Relaxed crystal structures

MgReO3 (P-1), no spin, relaxed in r2SCAN+U:
{"group": "P-1", "cell": {"a": 4.905, "b": 4.928, "c": 5.508, "alpha": 67.24, "beta": 65.37, "gamma": 63.26}, "sites": [["Mg", "2i", 0.1388, 0.1497, 0.0636], ["Re", "2i", 0.3634, 0.3641, 0.481], ["O", "2i", 0.0681, 0.4489, 0.2585], ["O", "2i", 0.2633, 0.9512, 0.7257], ["O", "2i", 0.44, 0.7532, 0.2287]]}

MnNbO3 (P-1), relaxed in r2SCAN+U:
{"group": "P-1", "cell": {"a": 5.137, "b": 5.235, "c": 5.703, "alpha": 66.44, "beta": 64.26, "gamma": 61.34}, "sites": [["Mn", "2i", 0.1391, 0.15, 0.0726], ["Nb", "2i", 0.3667, 0.3608, 0.4639], ["O", "2i", 0.0462, 0.4726, 0.2627], ["O", "2i", 0.2796, 0.9328, 0.7204], ["O", "2i", 0.4455, 0.7447, 0.2351]]}

BeMnO3 (R-3), relaxed in r2SCAN+U:
{"group": "R-3", "cell": {"a": 4.701, "c": 13.88}, "sites": [["Be", "6c", 0, 0, 0.4023], ["Mn", "6c", 0, 0, 0.1637], ["O", "18f", 0.3268, -0.0036, 0.2429]]}
